Relaxed surfaces of Bi2Te4O11 (P21/c)

Miller indices refer to the conventional cell with roughly a = 7.0 Å, b = 8.0 Å, c = 19.5 Å, beta = 105.7°. A slab's termination, or an adsorbate's site, needn't be the most stable one. Unless it was free, the lattice is the bulk crystal's, which may come from another functional.

A (001) slab (8 Bi, 44 O and 16 Te atoms), relaxed in r2SCAN:
68
Lattice="7.0189 0 0 0 8.0152 0 0 0 33.9881" pbc="T T F"
Te 3.023 6.41 7.517
O 1.871 4.911 7.638
Te 6.817 5.288 7.588
O 4.599 5.429 7.76
O 0.157 7.044 7.932
O 2.962 7.052 9.254
O 6.677 4.658 9.353
O 4.054 2.72 10.224
O 6.964 1.364 10.623
Bi 4.703 4.798 10.649
Bi 1.125 7.175 10.683
Te 4.521 1.018 10.84
Te 0.863 2.965 10.991
O 2.655 0.638 11.426
O 2.221 5.434 11.632
O 6.349 3.825 11.731
O 5.689 6.662 11.787
O 4.845 1.4 12.666
O 1.297 2.672 12.834
O 4.093 4.199 12.958
O 0.838 7.495 13.007
Te 2.584 5.213 13.538
Te 6.017 7.089 13.601
Bi 2.393 0.942 13.721
O 3.539 6.815 13.751
Bi 5.809 3.179 13.94
O 6.497 5.395 14.26
O 0.489 1.184 15.192
O 4.108 2.262 15.379
O 3.364 4.886 15.857
O 6.017 3.86 16.595
Te 3.778 3.376 16.856
Te 0.125 5.35 16.898
O 5.915 6.828 16.908
O 1.791 2.842 16.989
Te 0.58 1.355 17.053
Te 3.949 7.398 17.113
O 1.73 7.895 17.364
O 4.379 0.887 18.122
O 3.635 6.284 18.596
O 0.191 5.211 18.764
O 1.259 1.414 19.707
Bi 1.924 7.223 20.028
O 4.17 2.834 20.204
Bi 5.33 4.982 20.243
Te 5.141 1.244 20.43
Te 1.704 3.116 20.37
O 6.87 3.491 20.94
O 3.637 0.223 21.024
O 6.452 6.7 21.124
O 2.882 5.434 21.306
O 2.033 2.7 22.186
O 1.382 7.86 22.228
O 5.486 1.466 22.34
O 5.081 4.687 22.564
Te 6.867 6.998 22.971
Te 3.208 5.061 23.133
Bi 3.026 0.82 23.319
Bi 6.597 3.199 23.286
O 0.772 5.403 23.35
O 3.675 6.768 23.738
O 1.044 0.629 24.624
O 4.76 3.035 24.711
O 0.547 3.037 26.005
O 3.122 1.425 26.214
O 5.851 0.907 26.343
Te 0.901 1.284 26.377
Te 4.697 2.406 26.452

A (001) slab with H2O added as an adsorbate (8 Bi, 2 H, 45 O and 16 Te atoms), relaxed in r2SCAN with the first 21 atoms held:
71
Lattice="7.0189 0 0 0 8.0152 0 0 0 33.9881" pbc="T T F"
Te 6.834 5.245 6.33
Te 3.015 6.374 6.269
O 1.884 4.856 6.394
O 4.612 5.42 6.511
O 0.205 7.009 6.585
O 2.962 7.005 8.013
O 6.695 4.703 8.128
O 4.066 2.73 8.969
O 6.939 1.38 9.374
Bi 4.706 4.812 9.392
Bi 1.138 7.164 9.442
Te 4.528 1.027 9.584
Te 0.855 2.969 9.747
O 2.651 0.649 10.166
O 2.223 5.44 10.391
O 6.347 3.841 10.489
O 5.684 6.668 10.542
O 4.841 1.405 11.413
O 1.282 2.672 11.59
O 4.088 4.202 11.714
O 0.838 7.5 11.756
Te 2.586 5.218 12.304
Te 6.017 7.096 12.353
Bi 2.396 0.949 12.467
O 3.538 6.822 12.511
Bi 5.812 3.189 12.683
O 6.495 5.401 13.012
O 0.503 1.18 13.948
O 4.106 2.256 14.138
O 3.362 4.886 14.598
O 6.011 3.862 15.342
Te 3.781 3.38 15.605
Te 0.118 5.351 15.659
O 5.91 6.828 15.663
Te 0.586 1.352 15.808
O 1.793 2.842 15.758
Te 3.938 7.398 15.884
O 1.734 7.892 16.122
O 4.37 0.882 16.904
O 3.63 6.273 17.357
O 0.177 5.201 17.523
O 1.259 1.412 18.47
Bi 1.919 7.218 18.819
O 4.174 2.838 18.951
Bi 5.327 4.985 19.01
Te 1.706 3.112 19.131
Te 5.132 1.242 19.176
O 6.871 3.492 19.703
O 3.638 0.222 19.794
O 6.481 6.689 19.887
O 2.887 5.446 20.082
O 2.042 2.686 20.941
O 1.382 7.869 21.009
O 5.47 1.475 21.092
O 5.098 4.713 21.331
Te 6.867 6.993 21.738
Te 3.214 5.061 21.913
Bi 6.583 3.181 22.031
Bi 3.027 0.837 22.099
O 0.785 5.42 22.155
O 3.652 6.767 22.542
O 0.997 0.73 23.387
O 4.761 2.983 23.418
O 0.559 3.105 24.853
O 3.1 1.473 24.997
H 1.869 4.082 25.018
O 2.775 4.488 25.102
O 5.84 1.011 25.153
Te 0.844 1.313 25.164
Te 4.635 2.517 25.208
H 2.677 5.427 25.277

A (001) slab (8 Bi, 44 O and 16 Te atoms), relaxed in r2SCAN with the first 21 atoms held:
68
Lattice="7.0189 0 0 0 8.0152 0 0 0 33.9881" pbc="T T F"
Te 6.834 5.245 6.33
Te 3.015 6.374 6.269
O 1.884 4.856 6.394
O 4.612 5.42 6.511
O 0.205 7.009 6.585
O 2.962 7.005 8.013
O 6.695 4.703 8.128
O 4.066 2.73 8.969
O 6.939 1.38 9.374
Bi 4.706 4.812 9.392
Bi 1.138 7.164 9.442
Te 4.528 1.027 9.584
Te 0.855 2.969 9.747
O 2.651 0.649 10.166
O 2.223 5.44 10.391
O 6.347 3.841 10.489
O 5.684 6.668 10.542
O 4.841 1.405 11.413
O 1.282 2.672 11.59
O 4.088 4.202 11.714
O 0.838 7.5 11.756
Te 2.586 5.219 12.304
Te 6.018 7.096 12.352
Bi 2.398 0.949 12.466
O 3.537 6.822 12.51
Bi 5.811 3.19 12.681
O 6.494 5.401 13.013
O 0.505 1.179 13.952
O 4.106 2.257 14.138
O 3.367 4.888 14.599
O 6.011 3.862 15.346
Te 3.783 3.382 15.605
Te 0.119 5.351 15.659
O 5.913 6.831 15.662
Te 0.587 1.359 15.81
O 1.793 2.849 15.755
Te 3.946 7.404 15.884
O 1.737 7.903 16.135
O 4.383 0.889 16.899
O 3.637 6.282 17.358
O 0.177 5.204 17.523
O 1.262 1.427 18.479
Bi 1.924 7.24 18.808
O 4.182 2.848 18.957
Bi 5.331 4.994 19.016
Te 1.708 3.13 19.138
Te 5.143 1.254 19.185
O 6.878 3.509 19.716
O 3.643 0.237 19.789
O 6.471 6.706 19.888
O 2.887 5.446 20.08
O 2.047 2.714 20.951
O 1.387 7.879 20.993
O 5.488 1.483 21.1
O 5.086 4.701 21.341
Te 6.875 7.01 21.737
Te 3.208 5.077 21.908
Bi 3.027 0.843 22.096
Bi 6.591 3.197 22.051
O 0.79 5.426 22.13
O 3.671 6.786 22.508
O 1.026 0.687 23.37
O 4.764 2.992 23.467
O 0.49 3.013 24.868
O 3.107 1.439 24.99
O 5.835 0.863 25.12
Te 0.884 1.253 25.157
Te 4.708 2.387 25.22
